Relaxed structures: Sc3TeS2

Hydrostatic pressure was applied to Sc3TeS2. The atoms and the lattice relaxed at each pressure.

Sc3TeS2 (P-3m1), at 1 GPa, relaxed in r2SCAN+D3(BJ) (VASP):
{"group": "P-3m1", "cell": {"a": 3.74, "c": 21.723}, "sites": [["S", "2d", "1/3", "2/3", 0.0666], ["S", "2d", "1/3", "2/3", 0.8005], ["Sc", "2c", 0, 0, 0.1223], ["Sc", "2d", "1/3", "2/3", 0.2672], ["Sc", "2d", "1/3", "2/3", 0.555], ["Te", "2c", 0, 0, 0.3538]]}

Sc3TeS2 (P-3m1), at 1 GPa, relaxed in rev-vdW-DF2 (VASP):
{"group": "P-3m1", "cell": {"a": 3.726, "c": 21.766}, "sites": [["S", "2d", "1/3", "2/3", 0.0656], ["S", "2d", "1/3", "2/3", 0.8012], ["Sc", "2c", 0, 0, 0.1223], ["Sc", "2d", "1/3", "2/3", 0.2663], ["Sc", "2d", "1/3", "2/3", 0.5545], ["Te", "2c", 0, 0, 0.3538]]}

Sc3TeS2 (P-3m1), at 2 GPa, relaxed in r2SCAN+D3(BJ) (VASP):
{"group": "P-3m1", "cell": {"a": 3.722, "c": 21.589}, "sites": [["S", "2d", "1/3", "2/3", 0.0649], ["S", "2d", "1/3", "2/3", 0.8015], ["Sc", "2c", 0, 0, 0.1213], ["Sc", "2d", "1/3", "2/3", 0.2666], ["Sc", "2d", "1/3", "2/3", 0.555], ["Te", "2c", 0, 0, 0.3536]]}

Sc3TeS2 (P-3m1), at 2 GPa, relaxed in rev-vdW-DF2 (VASP):
{"group": "P-3m1", "cell": {"a": 3.708, "c": 21.629}, "sites": [["S", "2d", "1/3", "2/3", 0.0639], ["S", "2d", "1/3", "2/3", 0.8022], ["Sc", "2c", 0, 0, 0.1212], ["Sc", "2d", "1/3", "2/3", 0.2656], ["Sc", "2d", "1/3", "2/3", 0.5545], ["Te", "2c", 0, 0, 0.3536]]}

Sc3TeS2 (P-3m1), at 3 GPa, relaxed in r2SCAN+D3(BJ) (VASP):
{"group": "P-3m1", "cell": {"a": 3.706, "c": 21.476}, "sites": [["S", "2d", "1/3", "2/3", 0.0636], ["S", "2d", "1/3", "2/3", 0.8023], ["Sc", "2c", 0, 0, 0.1205], ["Sc", "2d", "1/3", "2/3", 0.266], ["Sc", "2d", "1/3", "2/3", 0.555], ["Te", "2c", 0, 0, 0.3534]]}

Sc3TeS2 (P-3m1), at 3 GPa, relaxed in rev-vdW-DF2 (VASP):
{"group": "P-3m1", "cell": {"a": 3.691, "c": 21.513}, "sites": [["S", "2d", "1/3", "2/3", 0.0625], ["S", "2d", "1/3", "2/3", 0.803], ["Sc", "2c", 0, 0, 0.1204], ["Sc", "2d", "1/3", "2/3", 0.2651], ["Sc", "2d", "1/3", "2/3", 0.5544], ["Te", "2c", 0, 0, 0.3534]]}
